Relaxed structures: P-1 HfZrO4(101) [baddeleyite (-101)] on I4/mmm KAgO(110)

2 cells of HfZrO4(101) on 2 of KAgO(110), with [010] along [001]; the film is strained by +4.1% and +2.6% in the plane and −3.7% along its normal. The learned potential PET-MAD placed the film on the substrate, for up to three pairs of terminations. DFT then relaxed up to 6 Å on each side of the interface, with the rest of the substrate held and the rest of the film rigid, and the same atoms of each slab alone.

The interface (24 Ag, 20 Hf, 24 K, 104 O and 20 Zr atoms), relaxed in r2SCAN+rVV10:
192
Lattice="5.4058 0 0 0 13.8209 0 0 0 51.84" pbc="T T F"
K 0.003 2.284 6.72
K 2.707 4.626 6.723
K 2.706 9.194 6.72
K 0.004 11.537 6.723
O 2.706 2.049 7.004
O 0.004 4.86 7.001
Ag 0.001 6.909 6.994
O 0.003 8.96 7.004
O 2.707 11.771 7.001
Ag 2.704 13.819 6.994
Ag 0.003 4.83 9.049
Ag 2.706 11.74 9.049
Ag 2.705 2.085 9.052
Ag 0.002 8.995 9.052
Ag 2.703 0 11.117
O 2.703 2.047 11.097
O 0 4.864 11.097
Ag 0 6.91 11.117
O 0 8.957 11.097
O 2.703 11.774 11.097
K 0 2.214 11.263
K 2.703 4.697 11.263
K 2.703 9.124 11.263
K 0 11.607 11.263
K 2.703 2.214 13.746
K 0 4.697 13.746
K 0 9.124 13.746
K 2.703 11.607 13.746
Ag 0 0 13.893
O 0 2.047 13.913
O 2.703 4.864 13.913
Ag 2.703 6.91 13.893
O 2.703 8.957 13.913
O 0 11.774 13.913
Ag 0 2.067 15.96
Ag 2.703 4.843 15.96
Ag 2.703 8.977 15.96
Ag 0 11.754 15.96
Ag 0 0 18.027
O 0 2.047 18.007
O 2.703 4.864 18.007
Ag 2.703 6.91 18.027
O 2.703 8.957 18.007
O 0 11.774 18.007
K 2.703 2.214 18.174
K 0 4.697 18.174
K 0 9.124 18.174
K 2.703 11.607 18.174
O 0.023 8.851 20.598
K 2.777 9.129 20.611
K 5.372 2.197 20.725
K 2.495 4.694 20.696
K 0.149 11.579 20.652
Ag 5.278 6.804 20.786
O 2.86 11.81 20.927
Ag 2.758 0.037 21.005
O 5.166 4.77 21.021
O 2.67 2.084 21.057
Ag 0.292 8.902 22.6
Ag 4.737 4.825 23.048
Ag 3.194 11.764 22.958
Ag 2.813 2.155 23.122
O 0.598 8.878 24.541
K 3.143 9.084 24.601
Ag 5.324 6.951 24.782
Ag 2.884 13.781 24.751
K 0.124 1.909 24.956
O 3.448 11.707 25.048
O 4.489 4.959 25.123
K 1.742 4.548 25.158
O 2.744 2.027 25.25
K 0.778 11.244 25.311
O 3.492 7.194 26.316
O 4.508 0.13 26.489
Zr 3.739 12.028 27.133
O 4.977 3.111 27.216
Zr 3.947 5.162 27.193
O 4.797 10.052 27.215
Zr 3.515 1.654 27.441
O 2.261 10.352 27.387
O 2.465 3.71 27.49
Zr 3.478 8.544 27.757
O 2.425 13.407 27.863
O 0.274 5.422 28.165
O 5.348 12.212 28.378
O 2.996 6.382 28.59
Hf 0.715 10.245 28.844
Hf 0.827 3.342 28.862
O 5.008 1.26 29.055
O 5.092 8.202 29.062
O 2.208 1.754 29.199
O 2.161 8.666 29.381
Hf 1.109 13.59 29.411
Hf 1.213 6.66 29.529
O 1.85 11.598 29.991
O 4.5 3.534 30.132
O 1.704 4.642 30.199
O 4.497 10.377 30.211
Zr 3.892 1.532 30.87
Zr 3.898 8.411 30.935
O 4.987 6.396 31.005
O 4.957 13.295 31.01
O 2.341 13.808 31.167
Zr 3.437 4.848 31.317
O 2.369 6.889 31.302
Zr 3.432 11.755 31.317
O 2.801 2.848 32.02
O 2.801 9.759 32.02
O 0.11 1.688 32.136
O 0.11 8.599 32.136
Hf 0.752 6.595 32.781
Hf 0.752 13.505 32.781
O 5.093 4.571 32.917
O 5.093 11.482 32.917
O 2.248 5.07 33.136
O 2.248 11.981 33.136
Hf 1.184 3.048 33.271
Hf 1.184 9.958 33.271
O 1.827 1.046 33.913
O 1.827 7.956 33.913
O 4.542 6.797 34.029
O 4.542 13.707 34.029
Zr 3.906 4.804 34.71
Zr 3.906 11.714 34.71
O 4.99 2.775 34.831
O 4.99 9.685 34.831
O 2.366 3.272 35.045
O 2.366 10.182 35.045
Zr 3.45 1.243 35.165
Zr 3.45 8.154 35.165
O 2.815 6.164 35.842
O 2.815 13.074 35.842
O 0.123 5.004 35.958
O 0.123 11.914 35.958
Hf 0.766 3 36.603
Hf 0.766 9.911 36.603
O 5.106 0.976 36.74
O 5.106 7.887 36.74
O 2.261 1.475 36.958
O 2.261 8.386 36.958
Hf 1.197 6.363 37.094
Hf 1.197 13.274 37.094
O 1.841 4.362 37.736
O 1.841 11.272 37.736
O 4.555 3.202 37.851
O 4.555 10.112 37.851
Zr 3.919 1.209 38.532
Zr 3.919 8.119 38.532
O 5.003 6.09 38.653
O 5.003 13.001 38.653
O 2.379 6.587 38.867
O 2.379 13.498 38.867
Zr 3.464 4.559 38.988
Zr 3.464 11.469 38.988
O 2.828 2.569 39.664
O 2.828 9.479 39.664
O 0.136 1.409 39.78
O 0.136 8.319 39.78
O 5.098 4.239 40.447
O 5.098 11.149 40.447
Hf 0.712 6.31 40.538
Hf 0.712 13.221 40.538
O 2.299 4.747 40.778
O 2.299 11.658 40.778
Hf 1.205 2.742 40.873
Hf 1.205 9.653 40.873
O 4.217 6.669 41.371
O 4.217 13.58 41.371
O 1.673 0.801 41.752
O 1.673 7.712 41.752
Zr 3.896 4.57 42.188
Zr 3.896 11.48 42.188
O 5 2.677 42.579
O 0.449 5.334 42.613
O 5 9.588 42.579
O 0.449 12.245 42.613
O 2.43 2.977 42.737
O 2.43 9.887 42.737
Zr 3.569 0.961 42.882
Zr 3.569 7.871 42.882
O 3.076 5.791 43.579
O 3.076 12.701 43.579
Hf 0.963 2.489 44.117
Hf 0.963 9.4 44.117
Hf 1.172 6.048 44.248
Hf 1.172 12.958 44.248
O 5.175 0.729 44.291
O 5.175 7.639 44.291
O 2.274 1.045 44.579
O 2.274 7.955 44.579
O 0.88 4.23 45.093
O 0.88 11.14 45.093

The strained slab of P-1 HfZrO4(101) [baddeleyite (-101)] alone (20 Hf, 80 O and 20 Zr atoms), relaxed in r2SCAN+rVV10:
120
Lattice="5.4058 0 0 0 13.8209 0 0 0 32" pbc="T T F"
O 3.58 0.043 6.771
O 3.579 6.954 6.771
O 4.944 3.202 7.348
O 4.944 10.112 7.348
O 2.422 3.538 7.65
Zr 3.836 5.138 7.658
O 2.422 10.448 7.65
Zr 3.836 12.048 7.658
Zr 3.625 1.755 7.799
Zr 3.625 8.665 7.799
O 0.341 5.379 8.355
O 0.341 12.289 8.355
Hf 0.827 3.3 9.02
Hf 0.827 10.21 9.02
O 5.116 1.276 9.191
O 5.116 8.187 9.191
O 2.225 1.591 9.346
O 3.103 5.906 9.268
O 2.225 8.502 9.347
O 3.103 12.816 9.267
Hf 1.15 6.608 9.735
Hf 1.15 13.519 9.735
O 4.35 3.464 10.155
O 4.35 10.375 10.155
O 1.498 4.507 10.511
O 1.498 11.418 10.511
Zr 3.876 1.521 11.072
O 4.984 6.415 11.144
Zr 3.876 8.431 11.072
O 4.984 13.326 11.144
Zr 3.377 4.858 11.386
Zr 3.377 11.769 11.386
O 2.331 0.013 11.472
O 2.331 6.924 11.472
O 2.793 2.851 12.16
O 2.793 9.762 12.16
O 0.102 1.691 12.276
O 0.102 8.602 12.276
Hf 0.745 6.598 12.921
Hf 0.745 13.508 12.921
O 5.085 4.574 13.057
O 5.085 11.485 13.057
O 2.24 5.073 13.276
O 2.24 11.984 13.276
Hf 1.176 3.051 13.412
Hf 1.176 9.961 13.412
O 1.819 1.049 14.053
O 1.819 7.959 14.053
O 4.534 6.8 14.169
O 4.534 13.71 14.169
Zr 3.898 4.806 14.85
Zr 3.898 11.717 14.85
O 4.982 2.778 14.971
O 4.982 9.688 14.971
O 2.358 3.275 15.185
O 2.358 10.185 15.185
Zr 3.443 1.246 15.305
Zr 3.443 8.157 15.305
O 2.807 6.167 15.982
O 2.807 13.077 15.982
O 0.115 5.007 16.098
O 0.115 11.917 16.098
Hf 0.758 3.003 16.743
Hf 0.758 9.913 16.743
O 5.098 0.979 16.88
O 5.098 7.89 16.88
O 2.253 1.478 17.098
O 2.253 8.389 17.098
Hf 1.189 6.366 17.234
Hf 1.189 13.277 17.234
O 1.833 4.364 17.876
O 1.833 11.275 17.876
O 4.547 3.205 17.991
O 4.547 10.115 17.991
Zr 3.911 1.212 18.672
Zr 3.911 8.122 18.672
O 4.995 6.093 18.793
O 4.995 13.004 18.793
O 2.371 6.59 19.008
O 2.371 13.501 19.008
Zr 3.456 4.562 19.128
Zr 3.456 11.472 19.128
O 2.82 2.572 19.805
O 2.82 9.482 19.805
O 0.128 1.412 19.921
O 0.128 8.322 19.921
O 5.09 4.242 20.587
O 5.09 11.152 20.587
Hf 0.704 6.313 20.678
Hf 0.704 13.224 20.678
O 2.291 4.75 20.919
O 2.291 11.661 20.919
Hf 1.197 2.745 21.013
Hf 1.197 9.656 21.013
O 4.209 6.672 21.512
O 4.209 13.583 21.512
O 1.665 0.804 21.892
O 1.665 7.715 21.892
Zr 3.888 4.573 22.328
Zr 3.888 11.483 22.328
O 4.992 2.68 22.719
O 4.992 9.591 22.719
O 0.441 5.337 22.753
O 0.441 12.248 22.753
O 2.423 2.979 22.877
O 2.423 9.89 22.877
Zr 3.562 0.964 23.022
Zr 3.562 7.874 23.022
O 3.069 5.794 23.72
O 3.069 12.704 23.72
Hf 0.955 2.492 24.258
Hf 0.955 9.403 24.258
O 5.167 0.732 24.431
Hf 1.165 6.051 24.389
O 5.167 7.642 24.431
Hf 1.165 12.961 24.389
O 2.266 1.048 24.719
O 2.266 7.958 24.719
O 0.872 4.233 25.233
O 0.872 11.143 25.233

The interface (24 Ag, 20 Hf, 24 K, 104 O and 20 Zr atoms), relaxed in r2SCAN+rVV10:
192
Lattice="5.4058 0 0 0 13.8209 0 0 0 51.84" pbc="T T F"
K 0.003 2.284 6.701
K 2.707 4.626 6.704
K 2.706 9.194 6.701
K 0.004 11.537 6.704
O 2.706 2.049 6.985
O 0.004 4.86 6.982
Ag 0.001 6.909 6.975
O 0.003 8.96 6.985
O 2.707 11.771 6.982
Ag 2.704 13.819 6.975
Ag 2.705 2.085 9.033
Ag 0.003 4.83 9.03
Ag 0.002 8.995 9.033
Ag 2.706 11.74 9.03
Ag 2.703 0 11.098
O 2.703 2.047 11.078
O 0 4.864 11.078
Ag 0 6.91 11.098
O 0 8.957 11.078
O 2.703 11.774 11.078
K 0 2.214 11.244
K 2.703 4.697 11.244
K 2.703 9.124 11.244
K 0 11.607 11.244
K 2.703 2.214 13.727
K 0 4.697 13.727
K 0 9.124 13.727
K 2.703 11.607 13.727
Ag 0 0 13.874
O 0 2.047 13.894
O 2.703 4.864 13.894
Ag 2.703 6.91 13.874
O 2.703 8.957 13.894
O 0 11.774 13.894
Ag 0 2.067 15.941
Ag 2.703 4.843 15.941
Ag 2.703 8.977 15.941
Ag 0 11.754 15.941
Ag 0 0 18.008
O 0 2.047 17.988
O 2.703 4.864 17.988
Ag 2.703 6.91 18.008
O 2.703 8.957 17.988
O 0 11.774 17.988
K 2.703 2.214 18.155
K 0 4.697 18.155
K 0 9.124 18.155
K 2.703 11.607 18.155
O 5.382 8.846 20.572
K 2.621 9.13 20.591
K 5.245 11.576 20.631
K 0.024 2.196 20.711
K 2.912 4.695 20.686
Ag 0.129 6.799 20.767
O 2.534 11.816 20.915
Ag 2.638 0.043 21.018
O 0.241 4.764 21.003
O 2.725 2.09 21.081
Ag 5.088 8.897 22.57
Ag 2.173 11.756 22.942
Ag 0.676 4.813 23.029
Ag 2.542 2.169 23.145
O 4.749 8.864 24.504
K 2.215 9.074 24.581
Ag 0.05 6.944 24.739
Ag 2.465 13.771 24.728
K 5.217 1.823 24.917
O 1.895 11.694 25.028
O 0.939 4.965 25.096
K 3.706 4.503 25.192
O 2.611 2.007 25.288
K 4.568 11.229 25.286
O 1.832 7.207 26.303
O 0.849 0.11 26.462
O 0.379 3.104 27.146
Hf 1.423 5.175 27.142
Hf 1.615 12.026 27.089
O 0.562 10.045 27.167
Hf 1.834 1.668 27.394
O 3.07 10.35 27.354
O 2.864 3.716 27.465
Hf 1.87 8.563 27.731
O 2.94 13.383 27.796
O 5.102 5.413 28.102
O 0.032 12.202 28.341
O 2.376 6.373 28.533
Zr 4.548 3.334 28.828
Zr 4.652 10.247 28.823
O 0.368 1.276 29.009
O 0.301 8.207 29.033
O 3.117 1.743 29.142
O 3.175 8.662 29.344
Zr 4.247 13.587 29.359
Zr 4.149 6.649 29.48
O 3.51 11.602 29.97
O 0.886 3.534 30.103
O 3.663 4.639 30.173
O 0.886 10.379 30.184
Hf 1.496 1.529 30.804
Hf 1.495 8.403 30.878
O 0.425 6.385 30.961
O 0.45 13.29 30.961
O 3.013 13.817 31.127
Hf 1.935 4.845 31.292
O 2.987 6.888 31.265
Hf 1.936 11.756 31.29
O 2.576 2.839 31.96
O 2.576 9.749 31.96
O 5.29 1.679 32.076
O 5.29 8.59 32.076
Zr 4.655 6.596 32.757
Zr 4.655 13.507 32.757
O 0.333 4.568 32.878
O 0.333 11.478 32.878
O 3.115 5.065 33.092
O 3.115 11.975 33.092
Zr 4.199 3.036 33.212
Zr 4.199 9.947 33.212
O 3.563 1.046 33.889
O 3.563 7.957 33.889
O 0.872 6.797 34.005
O 0.872 13.707 34.005
Hf 1.515 4.793 34.65
Hf 1.515 11.703 34.65
O 0.449 2.769 34.787
O 0.449 9.68 34.787
O 3.01 3.268 35.005
O 3.01 10.179 35.005
Hf 1.946 1.246 35.141
Hf 1.946 8.156 35.141
O 2.59 6.154 35.783
O 2.59 13.065 35.783
O 5.304 4.995 35.898
O 5.304 11.905 35.898
Zr 4.668 3.001 36.579
Zr 4.668 9.912 36.579
O 0.347 0.973 36.7
O 0.347 7.883 36.7
O 3.128 1.47 36.915
O 3.128 8.38 36.915
Zr 4.213 6.351 37.035
Zr 4.213 13.262 37.035
O 3.577 4.362 37.712
O 3.577 11.272 37.712
O 0.885 3.202 37.828
O 0.885 10.112 37.828
Hf 1.528 1.198 38.472
Hf 1.528 8.108 38.472
O 0.462 6.085 38.609
O 0.462 12.995 38.609
O 3.023 6.584 38.828
O 3.023 13.494 38.828
Hf 1.959 4.561 38.963
Hf 1.959 11.472 38.963
O 2.603 2.559 39.605
O 2.603 9.47 39.605
O 5.317 1.399 39.721
O 5.317 8.31 39.721
O 0.369 4.236 40.415
O 0.369 11.146 40.415
Zr 4.738 6.305 40.508
Zr 4.738 13.215 40.508
O 3.124 4.74 40.736
O 3.124 11.651 40.736
Zr 4.231 2.73 40.814
Zr 4.231 9.64 40.814
O 1.211 6.654 41.375
O 1.211 13.564 41.375
O 3.764 0.783 41.731
O 3.764 7.693 41.731
Hf 1.554 4.556 42.152
Hf 1.554 11.467 42.152
O 0.481 2.66 42.542
O 0.481 9.57 42.542
O 5.008 5.256 42.622
O 5.008 12.166 42.622
O 2.994 2.971 42.694
O 2.994 9.882 42.694
Hf 1.879 0.958 42.875
Hf 1.879 7.869 42.875
O 2.362 5.779 43.545
O 2.362 12.69 43.545
Zr 4.486 2.498 44.083
Zr 4.486 9.409 44.083
O 0.284 0.721 44.25
Zr 4.273 6.031 44.227
O 0.284 7.632 44.25
Zr 4.273 12.941 44.227
O 3.164 1.055 44.551
O 3.164 7.965 44.551
O 4.534 4.21 45.114
O 4.534 11.12 45.114

The strained slab of P-1 HfZrO4(101) [baddeleyite (-101)] alone (20 Hf, 80 O and 20 Zr atoms), relaxed in r2SCAN+rVV10:
120
Lattice="5.4058 0 0 0 13.8209 0 0 0 32" pbc="T T F"
O 1.803 0.031 6.774
O 1.803 6.942 6.774
O 0.43 3.21 7.292
O 0.43 10.12 7.292
O 2.93 3.532 7.59
Hf 1.531 5.126 7.624
O 2.93 10.442 7.59
Hf 1.531 12.036 7.624
Hf 1.737 1.764 7.755
Hf 1.737 8.675 7.755
O 5.037 5.377 8.294
O 5.037 12.288 8.295
Zr 4.541 3.299 8.98
Zr 4.541 10.21 8.98
O 0.275 1.281 9.13
O 0.275 8.191 9.13
O 2.258 5.836 9.249
O 2.258 12.747 9.25
O 3.108 1.576 9.289
O 3.108 8.486 9.289
Zr 4.217 6.599 9.682
Zr 4.217 13.509 9.682
O 1.036 3.455 10.112
O 1.036 10.366 10.112
O 3.893 4.502 10.491
O 3.893 11.413 10.491
Hf 1.507 1.514 10.997
Hf 1.507 8.425 10.997
O 0.416 6.412 11.082
O 0.416 13.323 11.082
Hf 1.992 4.855 11.334
Hf 1.992 11.766 11.334
O 3.02 0.018 11.419
O 3.02 6.928 11.419
O 2.575 2.846 12.081
O 2.575 9.756 12.081
O 5.289 1.686 12.196
O 5.289 8.596 12.196
Zr 4.653 6.603 12.877
Zr 4.653 13.514 12.877
O 0.332 4.574 12.998
O 0.332 11.485 12.998
O 3.113 5.071 13.213
O 3.113 11.982 13.213
Zr 4.198 3.043 13.333
Zr 4.198 9.953 13.333
O 3.562 1.053 14.01
O 3.562 7.963 14.01
O 0.87 6.803 14.126
O 0.87 13.714 14.126
Hf 1.513 4.8 14.77
Hf 1.513 11.71 14.77
O 0.448 2.776 14.907
O 0.448 9.686 14.907
O 3.009 3.275 15.126
O 3.009 10.185 15.126
Hf 1.944 1.252 15.261
Hf 1.944 8.163 15.261
O 2.588 6.161 15.903
O 2.588 13.072 15.903
O 5.302 5.001 16.018
O 5.302 11.912 16.018
Zr 4.667 3.008 16.699
Zr 4.667 9.919 16.699
O 0.345 0.98 16.821
O 0.345 7.89 16.821
O 3.127 1.476 17.035
O 3.127 8.387 17.035
Zr 4.211 6.358 17.155
Zr 4.211 13.269 17.155
O 3.575 4.368 17.832
O 3.575 11.279 17.832
O 0.884 3.208 17.948
O 0.884 10.119 17.948
Hf 1.527 1.205 18.593
Hf 1.527 8.115 18.593
O 0.461 6.091 18.73
O 0.461 13.002 18.73
O 3.022 6.59 18.948
O 3.022 13.501 18.948
Hf 1.958 4.568 19.084
Hf 1.958 11.478 19.084
O 2.601 2.566 19.725
O 2.601 9.476 19.725
O 5.316 1.406 19.841
O 5.316 8.317 19.841
O 0.367 4.242 20.536
O 0.367 11.153 20.536
Zr 4.737 6.311 20.628
Zr 4.737 13.222 20.628
Zr 4.229 2.736 20.935
O 3.122 4.747 20.856
Zr 4.229 9.647 20.935
O 3.122 11.657 20.856
O 1.21 6.661 21.495
O 1.21 13.571 21.495
O 3.763 0.789 21.851
O 3.763 7.7 21.851
Hf 1.552 4.563 22.273
Hf 1.552 11.473 22.273
O 0.48 2.667 22.663
O 5.007 5.262 22.743
O 0.48 9.577 22.663
O 5.007 12.173 22.743
O 2.993 2.978 22.814
O 2.993 9.888 22.814
Hf 1.878 0.965 22.995
Hf 1.878 7.875 22.995
O 2.361 5.786 23.666
O 2.361 12.696 23.666
Zr 4.485 2.505 24.204
Zr 4.485 9.415 24.204
Zr 4.272 6.038 24.347
Zr 4.272 12.948 24.347
O 0.283 0.728 24.37
O 0.283 7.638 24.37
O 3.162 1.062 24.672
O 3.162 7.972 24.672
O 4.532 4.217 25.234
O 4.532 11.127 25.234
